Relaxed surfaces of Zr3S (Cmcm)

Miller indices refer to the conventional cell with roughly a = 3.6 Å, b = 10.2 Å, c = 8.5 Å. A slab's termination, or an adsorbate's site, needn't be the most stable one. Unless it was free, the lattice is the bulk crystal's, which may come from another functional.

A (010) slab (4 S and 12 Zr atoms), relaxed in r2SCAN:
16
Lattice="3.6342 0 0 0 8.4744 0 0 0 24.7535" pbc="T T F"
S 0 6.356 7.7
Zr 1.817 4.565 8.237
Zr 1.817 8.147 8.237
Zr 0 2.119 9.414
Zr 0 6.356 10.383
Zr 1.817 0.436 11.228
Zr 1.817 3.801 11.228
S 0 2.119 12.286
S 1.817 6.356 12.467
Zr 0 4.673 13.525
Zr 0 8.039 13.525
Zr 1.817 2.119 14.371
Zr 1.817 6.356 15.339
Zr 0 0.328 16.516
Zr 0 3.91 16.516
S 1.817 2.119 17.054

A (010) slab with O added as an adsorbate (1 O, 8 S and 24 Zr atoms), relaxed in r2SCAN with the first 22 atoms held:
33
Lattice="7.2683 0 0 0 8.4744 0 0 0 24.7535" pbc="T T F"
S 0 6.356 6.45
S 3.634 6.356 6.45
Zr 1.817 4.565 6.987
Zr 5.451 4.565 6.987
Zr 1.817 8.147 6.987
Zr 5.451 8.147 6.987
Zr 0 2.119 8.164
Zr 3.634 2.119 8.164
Zr 0 6.356 9.133
Zr 3.634 6.356 9.133
Zr 1.817 0.436 9.978
Zr 5.451 0.436 9.978
Zr 1.817 3.801 9.978
Zr 5.451 3.801 9.978
S 0 2.119 11.036
S 3.634 2.119 11.036
S 1.817 6.356 11.217
S 5.451 6.356 11.217
Zr 0 4.673 12.275
Zr 3.634 4.673 12.275
Zr 0 8.039 12.275
Zr 3.634 8.039 12.275
Zr 1.817 2.066 13.102
Zr 5.451 2.121 13.115
Zr 5.451 6.318 14.064
Zr 1.817 6.357 14.25
Zr 3.7 0.285 15.219
Zr 7.202 0.285 15.219
Zr 0.119 3.872 15.288
Zr 3.516 3.872 15.288
S 1.817 1.918 15.773
S 5.451 2.147 15.829
O 1.817 4.984 15.787

A (010) slab with O added as an adsorbate (1 O, 8 S and 24 Zr atoms), relaxed in r2SCAN with the first 22 atoms held:
33
Lattice="7.2683 0 0 0 8.4744 0 0 0 24.7535" pbc="T T F"
S 0 6.356 6.45
S 3.634 6.356 6.45
Zr 1.817 4.565 6.987
Zr 5.451 4.565 6.987
Zr 1.817 8.147 6.987
Zr 5.451 8.147 6.987
Zr 0 2.119 8.164
Zr 3.634 2.119 8.164
Zr 0 6.356 9.133
Zr 3.634 6.356 9.133
Zr 1.817 0.436 9.978
Zr 5.451 0.436 9.978
Zr 1.817 3.801 9.978
Zr 5.451 3.801 9.978
S 0 2.119 11.036
S 3.634 2.119 11.036
S 1.817 6.356 11.217
S 5.451 6.356 11.217
Zr 0 4.673 12.275
Zr 3.634 4.673 12.275
Zr 0 8.039 12.275
Zr 3.634 8.039 12.275
Zr 1.815 2.119 13.111
Zr 5.453 2.119 13.111
Zr 1.756 6.356 14.151
Zr 5.512 6.356 14.151
Zr 3.634 0.314 15.188
Zr 3.634 3.923 15.188
Zr 0 0.064 15.386
Zr 0 4.173 15.386
O 0 6.356 15.552
S 1.772 2.119 15.773
S 5.496 2.119 15.773

A (010) slab with H added as an adsorbate (1 H, 8 S and 24 Zr atoms), relaxed in r2SCAN with the first 22 atoms held:
33
Lattice="7.2683 0 0 0 8.4744 0 0 0 24.7535" pbc="T T F"
S 0 6.356 6.45
S 3.634 6.356 6.45
Zr 1.817 4.565 6.987
Zr 5.451 4.565 6.987
Zr 1.817 8.147 6.987
Zr 5.451 8.147 6.987
Zr 0 2.119 8.164
Zr 3.634 2.119 8.164
Zr 0 6.356 9.133
Zr 3.634 6.356 9.133
Zr 1.817 0.436 9.978
Zr 5.451 0.436 9.978
Zr 1.817 3.801 9.978
Zr 5.451 3.801 9.978
S 0 2.119 11.036
S 3.634 2.119 11.036
S 1.817 6.356 11.217
S 5.451 6.356 11.217
Zr 0 4.673 12.275
Zr 3.634 4.673 12.275
Zr 0 8.039 12.275
Zr 3.634 8.039 12.275
Zr 1.817 2.113 13.109
Zr 5.451 2.14 13.123
Zr 1.817 6.384 14.108
Zr 5.451 6.377 14.13
Zr 0.022 3.949 15.243
Zr 3.612 3.949 15.243
Zr 3.678 0.363 15.283
Zr 7.225 0.363 15.283
H 5.451 7.747 15.682
S 1.817 2.112 15.788
S 5.451 2.207 15.81

A (010) slab with H added as an adsorbate (1 H, 8 S and 24 Zr atoms), relaxed in r2SCAN with the first 22 atoms held:
33
Lattice="7.2683 0 0 0 8.4744 0 0 0 24.7535" pbc="T T F"
S 0 6.356 6.45
S 3.634 6.356 6.45
Zr 1.817 4.565 6.987
Zr 5.451 4.565 6.987
Zr 1.817 8.147 6.987
Zr 5.451 8.147 6.987
Zr 0 2.119 8.164
Zr 3.634 2.119 8.164
Zr 0 6.356 9.133
Zr 3.634 6.356 9.133
Zr 1.817 0.436 9.978
Zr 5.451 0.436 9.978
Zr 1.817 3.801 9.978
Zr 5.451 3.801 9.978
S 0 2.119 11.036
S 3.634 2.119 11.036
S 1.817 6.356 11.217
S 5.451 6.356 11.217
Zr 0 4.673 12.275
Zr 3.634 4.673 12.275
Zr 0 8.039 12.275
Zr 3.634 8.039 12.275
Zr 1.815 2.119 13.119
Zr 5.453 2.119 13.119
Zr 1.786 6.356 14.137
Zr 5.482 6.356 14.137
Zr 3.634 0.319 15.245
Zr 3.634 3.922 15.244
Zr 0 0.255 15.288
Zr 0 3.978 15.282
H 0 6.348 15.395
S 1.794 2.119 15.79
S 5.474 2.119 15.79
